Relaxed structures: Fm-3m LiBr(100) on R3m BaTiO3(11-20)

3 cells of LiBr(100) on 2 of BaTiO3(11-20), with [011] along [1-10-1]; the film is strained by +4.0% and −1.9% in the plane and −0.5% along its normal. The learned potential PET-MAD placed the film on the substrate, for up to three pairs of terminations. DFT then relaxed up to 6 Å on each side of the interface, with the rest of the substrate held and the rest of the film rigid, and the same atoms of each slab alone.

The interface (14 Ba, 21 Br, 21 Li, 42 O and 14 Ti atoms), relaxed in r2SCAN+rVV10:
112
Lattice="4.0016 0 0 0.0307 11.3289 0 0 0 51.2" pbc="T T F"
O 1.975 4.232 6.682
O 1.99 9.896 6.682
Ba 3.998 5.642 7.714
Ba 4.013 11.307 7.714
O 3.96 2.667 7.857
Ti 2.004 3.031 7.937
O 3.976 8.331 7.857
Ti 2.02 8.695 7.937
O 1.957 1.244 9.197
O 1.973 6.909 9.197
O 1.97 4.158 9.348
O 1.986 9.822 9.348
Ti 2.058 0.079 10.655
Ba 4.006 2.823 10.712
O 3.941 5.612 10.659
Ti 2.073 5.744 10.655
Ba 4.021 8.488 10.712
O 3.956 11.277 10.659
O 1.961 1.338 12.076
O 1.969 4.17 12.112
O 1.977 7.002 12.076
O 1.984 9.834 12.112
O 3.941 2.771 13.507
Ti 2.047 2.886 13.507
Ba 4.014 5.661 13.507
O 3.957 8.436 13.507
Ti 2.062 8.551 13.507
Ba 4.03 11.325 13.507
O 1.961 1.338 14.938
O 1.969 4.17 14.903
O 1.977 7.002 14.938
O 1.984 9.834 14.903
Ti 2.039 0.054 16.334
Ba 4.007 2.829 16.334
O 3.949 5.604 16.334
Ti 2.054 5.718 16.334
Ba 4.022 8.493 16.334
O 3.964 11.268 16.334
O 1.961 1.338 17.73
O 1.977 7.002 17.73
O 1.969 4.17 17.765
O 1.984 9.834 17.765
O 3.941 2.771 19.161
Ti 2.047 2.886 19.161
Ba 4.014 5.661 19.161
O 3.957 8.436 19.161
Ti 2.062 8.551 19.161
Ba 4.03 11.325 19.161
O 1.97 4.159 20.538
O 1.982 9.83 20.543
O 1.963 1.338 20.619
O 1.976 7.016 20.642
Ba 4.007 2.816 21.929
Ti 2.061 0.045 21.988
O 3.937 5.607 22.019
Ti 2.074 5.741 22.046
Ba 4.023 8.46 21.979
O 3.953 11.251 21.991
O 1.965 4.162 23.329
O 1.992 9.788 23.33
O 1.948 1.207 23.466
O 1.965 6.885 23.527
O 3.944 2.668 24.645
Ti 2.032 2.923 24.636
Ti 2.045 8.666 24.74
O 3.956 8.321 24.798
Ba 4.016 11.29 24.944
Ba 4.004 5.54 25.048
O 1.955 3.973 26.048
O 1.986 9.894 26.015
Br 3.932 1.214 27.943
Li 1.951 3.342 27.858
Li 1.991 10.29 27.909
Br 3.984 8.602 28.34
Br 3.955 5.117 28.38
Li 1.973 6.899 28.736
Li 3.947 1.186 30.836
Br 1.951 3.058 30.907
Br 1.976 10.652 30.895
Li 3.974 8.823 31.003
Li 3.955 4.878 31.053
Br 1.966 6.853 31.154
Br 3.949 1.189 33.701
Li 1.953 3.077 33.701
Br 3.959 4.965 33.701
Li 1.964 6.853 33.701
Br 3.97 8.741 33.701
Li 1.974 10.629 33.701
Li 3.949 1.189 36.407
Br 1.953 3.077 36.407
Li 3.959 4.965 36.407
Br 1.964 6.853 36.407
Li 3.97 8.741 36.407
Br 1.974 10.629 36.407
Br 3.949 1.189 39.113
Li 1.953 3.077 39.113
Br 3.959 4.965 39.113
Li 1.964 6.853 39.113
Br 3.97 8.741 39.113
Li 1.974 10.629 39.113
Br 1.953 3.074 41.776
Br 1.964 6.851 41.776
Br 1.974 10.627 41.776
Li 3.962 1.198 41.858
Li 3.972 4.974 41.858
Li 3.983 8.75 41.858
Li 1.955 3.079 44.328
Li 1.965 6.855 44.328
Li 1.975 10.631 44.328
Br 3.95 1.185 44.554
Br 3.96 4.962 44.554
Br 3.97 8.738 44.554

The strained slab of Fm-3m LiBr(100) alone (21 Br and 21 Li atoms), relaxed in r2SCAN+rVV10:
42
Lattice="4.0016 0 0 0.0307 11.3289 0 0 0 30.24" pbc="T T F"
Br 3.951 1.185 6.973
Br 3.961 4.961 6.973
Br 3.972 8.738 6.973
Li 1.954 3.075 7.199
Li 1.965 6.852 7.199
Li 1.975 10.628 7.199
Li 3.949 1.191 9.669
Li 3.959 4.967 9.669
Li 3.969 8.743 9.669
Br 1.954 3.076 9.751
Br 1.964 6.852 9.751
Br 1.974 10.628 9.751
Br 3.95 1.189 12.414
Li 1.954 3.077 12.414
Br 3.96 4.965 12.414
Li 1.964 6.854 12.414
Br 3.97 8.742 12.414
Li 1.974 10.63 12.414
Li 3.95 1.189 15.12
Br 1.954 3.077 15.12
Li 3.96 4.965 15.12
Br 1.964 6.854 15.12
Li 3.97 8.742 15.12
Br 1.974 10.63 15.12
Br 3.95 1.189 17.826
Li 1.954 3.077 17.826
Br 3.96 4.965 17.826
Li 1.964 6.854 17.826
Br 3.97 8.742 17.826
Li 1.974 10.63 17.826
Br 1.954 3.075 20.489
Br 1.964 6.851 20.489
Br 1.974 10.627 20.489
Li 3.963 1.198 20.571
Li 3.973 4.975 20.571
Li 3.983 8.751 20.571
Li 1.955 3.079 23.041
Li 1.966 6.856 23.041
Li 1.976 10.632 23.041
Br 3.95 1.186 23.267
Br 3.961 4.962 23.267
Br 3.971 8.738 23.267
